Relaxed structures from a DFT study of one Cu atom on free-standing pristine graphene, at 6% biaxial tension

They can include metastable forms and reference structures, such as a clean host or a free molecule. Learned potentials proposed many of the starting structures, and made any amorphous part.

A slab (C72Cu, net moment 1 μB), relaxed in r2SCAN+rVV10:
73
Lattice="15.6122 0 0 -7.8061 13.5206 0 0 0 14" pbc="T T F"
C 3.891 0.755 6.005
C 6.489 0.751 6.003
C 9.088 0.751 6.003
C 11.687 0.751 6.003
C 14.285 0.754 6.007
C -0.033 1.518 6.009
C 2.597 1.518 6.008
C 5.188 1.504 6.003
C 7.788 1.503 6.003
C 10.388 1.503 6.003
C 12.988 1.503 6.005
C -0.024 3.011 6.005
C 2.588 3.011 6.005
C 5.187 3.007 6.003
C 7.788 3.005 6.003
C 10.388 3.005 6.004
C 12.989 3.007 6.004
C -1.324 3.761 6.003
C 1.282 3.762 6.007
C 3.888 3.761 6.003
C 6.487 3.757 6.003
C 9.088 3.756 6.004
C 11.689 3.757 6.004
C -1.322 5.26 6.004
C 1.282 5.259 6.006
C 3.886 5.261 6.004
C 6.486 5.258 6.003
C 9.088 5.258 6.004
C 11.69 5.258 6.004
C -2.622 6.01 6.004
C -0.02 6.011 6.005
C 2.584 6.011 6.005
C 5.186 6.01 6.004
C 7.787 6.01 6.004
C 10.389 6.01 6.004
C -2.621 7.511 6.004
C -0.019 7.511 6.004
C 2.583 7.511 6.004
C 5.184 7.511 6.004
C 7.786 7.51 6.004
C 10.39 7.51 6.004
C -3.92 8.26 6.003
C -1.32 8.263 6.004
C 1.282 8.263 6.004
C 3.884 8.263 6.004
C 6.484 8.26 6.003
C 9.088 8.262 6.005
C -3.918 9.76 6.003
C -1.319 9.764 6.003
C 1.282 9.765 6.004
C 3.883 9.764 6.004
C 6.482 9.76 6.003
C 9.088 9.759 6.007
C -5.218 10.51 6.005
C -2.619 10.514 6.003
C -0.018 10.516 6.003
C 2.582 10.516 6.004
C 5.183 10.514 6.004
C 7.782 10.51 6.005
C -5.209 12.003 6.009
C -2.617 12.017 6.003
C -0.018 12.018 6.003
C 2.582 12.018 6.003
C 5.181 12.017 6.004
C 7.772 12.003 6.009
C -3.915 12.766 6.005
C -1.317 12.77 6.002
C 1.282 12.77 6.003
C 3.881 12.77 6.003
C 6.479 12.766 6.006
C 1.282 0.769 6.055
C -6.524 12.753 6.058
Cu -6.52 13.514 7.998

A slab (C72Cu, net moment 1 μB), relaxed in r2SCAN+rVV10:
73
Lattice="15.6122 0 0 -7.8061 13.5206 0 0 0 14" pbc="T T F"
C 1.321 0.739 5.987
C 3.908 0.749 5.969
C 11.702 0.749 5.971
C 14.289 0.739 5.987
C 6.505 0.75 5.967
C 9.104 0.75 5.968
C -0.002 1.502 6.044
C 2.61 1.499 5.973
C 5.206 1.502 5.968
C 7.805 1.502 5.968
C 10.403 1.502 5.97
C 12.999 1.499 5.975
C -0.001 3.029 5.988
C 2.606 3.007 5.975
C 5.205 3.004 5.969
C 7.805 3.004 5.968
C 10.405 3.004 5.971
C 13.004 3.007 5.977
C -1.305 3.766 5.975
C 1.302 3.766 5.974
C 3.901 3.756 5.971
C 6.504 3.756 5.968
C 9.105 3.756 5.969
C 11.708 3.755 5.974
C -1.304 5.264 5.971
C 1.301 5.264 5.97
C 3.902 5.26 5.969
C 6.504 5.258 5.968
C 9.106 5.258 5.969
C 11.707 5.26 5.971
C -2.605 6.013 5.969
C -0.001 6.014 5.97
C 2.602 6.013 5.968
C 5.202 6.009 5.968
C 7.805 6.009 5.968
C 10.407 6.009 5.969
C -2.604 7.513 5.968
C -0.001 7.514 5.967
C 2.601 7.513 5.967
C 5.202 7.512 5.967
C 7.805 7.511 5.968
C 10.407 7.511 5.968
C -3.905 8.262 5.967
C -1.303 8.264 5.967
C 1.299 8.264 5.966
C 3.902 8.263 5.967
C 6.503 8.263 5.968
C 9.106 8.262 5.968
C -3.903 9.763 5.967
C -1.302 9.765 5.966
C 1.299 9.765 5.966
C 3.901 9.764 5.967
C 6.502 9.763 5.97
C 9.107 9.763 5.969
C -5.203 10.513 5.968
C -2.602 10.515 5.966
C -0.002 10.516 5.966
C 2.599 10.515 5.967
C 5.2 10.513 5.969
C 7.805 10.516 5.972
C -5.201 12.014 5.97
C -2.601 12.017 5.967
C -0.001 12.017 5.966
C 2.598 12.017 5.968
C 5.198 12.014 5.971
C 7.805 12.013 5.976
C -6.499 12.762 5.974
C -3.901 12.767 5.969
C -1.302 12.769 5.966
C 1.298 12.769 5.967
C 3.898 12.767 5.971
C 6.496 12.763 5.975
Cu 0.006 1.52 8.034

A slab (C72Cu, net moment 1 μB), relaxed in r2SCAN+rVV10:
73
Lattice="15.6122 0 0 -7.8061 13.5206 0 0 0 14" pbc="T T F"
C 11.702 0.75 6.003
C 14.29 0.746 6.005
C 3.91 0.752 6.011
C 6.507 0.751 6.012
C 9.105 0.751 6.009
C 2.621 1.507 6.011
C 5.209 1.504 6.011
C 7.805 1.503 6.011
C 10.404 1.502 6.005
C 13.001 1.502 6.001
C -0.007 3.025 6.006
C 2.608 3.009 6.009
C 5.206 3.005 6.011
C 7.806 3.005 6.01
C 10.405 3.005 6.005
C 13.004 3.007 6.004
C -1.306 3.763 6.002
C 1.3 3.764 6.006
C 3.904 3.758 6.01
C 6.505 3.756 6.012
C 9.106 3.756 6.008
C 11.707 3.756 6.004
C -1.304 5.264 6.003
C 1.301 5.262 6.008
C 3.903 5.261 6.011
C 6.505 5.259 6.012
C 9.106 5.258 6.009
C 11.707 5.259 6.005
C -2.605 6.012 6.005
C -0.003 6.013 6.007
C 2.602 6.012 6.011
C 5.203 6.01 6.013
C 7.805 6.009 6.011
C 10.407 6.009 6.007
C -2.603 7.512 6.008
C -0.002 7.513 6.011
C 2.601 7.513 6.013
C 5.203 7.511 6.013
C 7.805 7.51 6.011
C 10.407 7.511 6.008
C -3.905 8.262 6.009
C -1.303 8.263 6.011
C 1.3 8.264 6.013
C 3.902 8.263 6.013
C 6.503 8.261 6.011
C 9.106 8.261 6.009
C -3.903 9.762 6.01
C -1.302 9.765 6.013
C 1.3 9.765 6.014
C 3.901 9.764 6.012
C 6.502 9.762 6.009
C 9.107 9.761 6.008
C -5.204 10.51 6.008
C -2.603 10.515 6.013
C -0.002 10.516 6.014
C 2.6 10.515 6.013
C 5.201 10.513 6.009
C 7.804 10.512 6.007
C -5.202 12.011 6.009
C -2.602 12.018 6.014
C -0.002 12.018 6.014
C 2.599 12.018 6.01
C 5.2 12.016 6.006
C 7.805 12.01 6.006
C -6.501 12.75 6.01
C -3.9 12.767 6.013
C -1.301 12.769 6.014
C 1.299 12.769 6.011
C 3.898 12.769 6.006
C 6.497 12.765 6.004
C 1.315 0.743 6.057
C -0.016 1.511 6.054
Cu 0.648 1.134 7.999
